Relaxed structures: F-43m LuNiSb(110) on F-43m SiC(110)

1 cell of LuNiSb(110) on 2 of SiC(110), with [1-10] along [001]; the film is strained by −0.8% and −0.8% in the plane and +0.6% along its normal. The learned potential PET-MAD placed the film on the substrate, for up to three pairs of terminations. DFT then relaxed up to 6 Å on each side of the interface, with the rest of the substrate held and the rest of the film rigid, and the same atoms of each slab alone.

The interface (24 C, 11 Lu, 11 Ni, 11 Sb and 24 Si atoms), relaxed in r2SCAN+rVV10:
81
Lattice="0 4.3503 0 -6.1523 0 0 0 0 56" pbc="T T F"
C -3.079 1.129 7.527
C -0.002 1.129 7.527
Si -4.618 1.952 7.764
Si -1.542 1.952 7.764
Si -3.077 0.003 8.995
Si -0.001 0.003 8.995
C -4.616 3.291 9.033
C -1.54 3.291 9.033
C -3.078 1.085 10.578
C -0.002 1.085 10.578
Si -4.616 2.173 10.604
Si -1.539 2.173 10.604
Si -3.077 0.003 12.118
Si -0.001 0.003 12.118
C -4.616 3.267 12.122
C -1.54 3.267 12.122
C -3.076 1.088 13.657
C 0 1.088 13.657
Si -4.614 2.175 13.657
Si -1.538 2.175 13.657
Si -3.076 0 15.195
Si 0 0 15.195
C -4.614 3.263 15.195
C -1.538 3.263 15.195
C -3.076 1.088 16.733
C 0 1.088 16.733
Si -4.614 2.175 16.733
Si -1.538 2.175 16.733
Si -3.076 0 18.271
Si 0 0 18.271
C -4.614 3.263 18.271
C -1.538 3.263 18.271
C -3.083 1.089 19.812
C -0.004 1.089 19.81
Si -4.62 2.177 19.814
Si -1.543 2.176 19.808
C -1.548 3.264 21.337
Si -3.086 4.345 21.347
Si -0.012 4.346 21.344
C -4.627 3.26 21.36
C -3.083 1.128 22.886
C -0.023 1.089 22.88
Si -4.641 2.153 22.907
Si -1.534 2.197 22.893
C -4.644 3.293 24.342
Si -3.1 4.239 24.301
C -1.558 3.261 24.412
Si -0.039 4.3 24.372
Lu -2.541 1.986 26.167
Ni -4.338 3.854 26.273
Sb -5.741 1.622 26.556
Sb -2.804 3.887 28.527
Ni -1.288 1.678 28.597
Lu -5.878 3.828 28.645
Sb -5.892 1.67 30.802
Lu -2.808 1.684 30.766
Ni -4.338 3.857 30.781
Ni -1.267 1.678 32.981
Lu -5.878 3.853 32.981
Sb -2.806 3.853 32.979
Sb -5.882 1.678 35.185
Lu -2.802 1.678 35.186
Ni -4.343 3.853 35.186
Ni -1.267 1.678 37.391
Lu -5.878 3.853 37.391
Sb -2.806 3.853 37.39
Sb -5.882 1.678 39.595
Lu -2.802 1.678 39.597
Ni -4.343 3.853 39.597
Ni -1.267 1.678 41.802
Lu -5.878 3.853 41.802
Sb -2.806 3.853 41.8
Sb -5.885 1.677 43.996
Lu -2.804 1.679 43.996
Ni -4.343 3.851 44.003
Ni -1.286 1.677 46.193
Lu -5.881 3.85 46.216
Sb -2.793 3.853 46.204
Ni -4.386 3.852 48.253
Lu -2.785 1.681 48.415
Sb -5.866 1.675 48.493

The strained slab of F-43m LuNiSb(110) alone (11 Lu, 11 Ni and 11 Sb atoms), relaxed in r2SCAN+rVV10:
33
Lattice="0 4.3503 0 -6.1523 0 0 0 0 35.84" pbc="T T F"
Sb -5.954 1.661 6.801
Lu -2.88 1.661 6.95
Ni -4.445 3.836 7.103
Ni -1.385 1.661 9.132
Lu -5.943 3.836 9.097
Sb -2.853 3.836 9.112
Sb -5.951 1.661 11.311
Lu -2.874 1.661 11.313
Ni -4.405 3.836 11.32
Ni -1.33 1.661 13.51
Lu -5.942 3.836 13.51
Sb -2.869 3.836 13.508
Sb -5.946 1.661 15.713
Lu -2.865 1.661 15.715
Ni -4.406 3.836 15.715
Ni -1.33 1.661 17.92
Lu -5.942 3.836 17.92
Sb -2.869 3.836 17.919
Sb -5.946 1.661 20.124
Lu -2.865 1.661 20.125
Ni -4.406 3.836 20.125
Ni -1.33 1.661 22.331
Lu -5.942 3.836 22.331
Sb -2.869 3.836 22.329
Sb -5.949 1.66 24.525
Lu -2.867 1.662 24.525
Ni -4.407 3.834 24.532
Ni -1.349 1.66 26.722
Lu -5.945 3.834 26.744
Sb -2.857 3.837 26.733
Ni -4.45 3.835 28.782
Lu -2.849 1.664 28.944
Sb -5.93 1.658 29.022
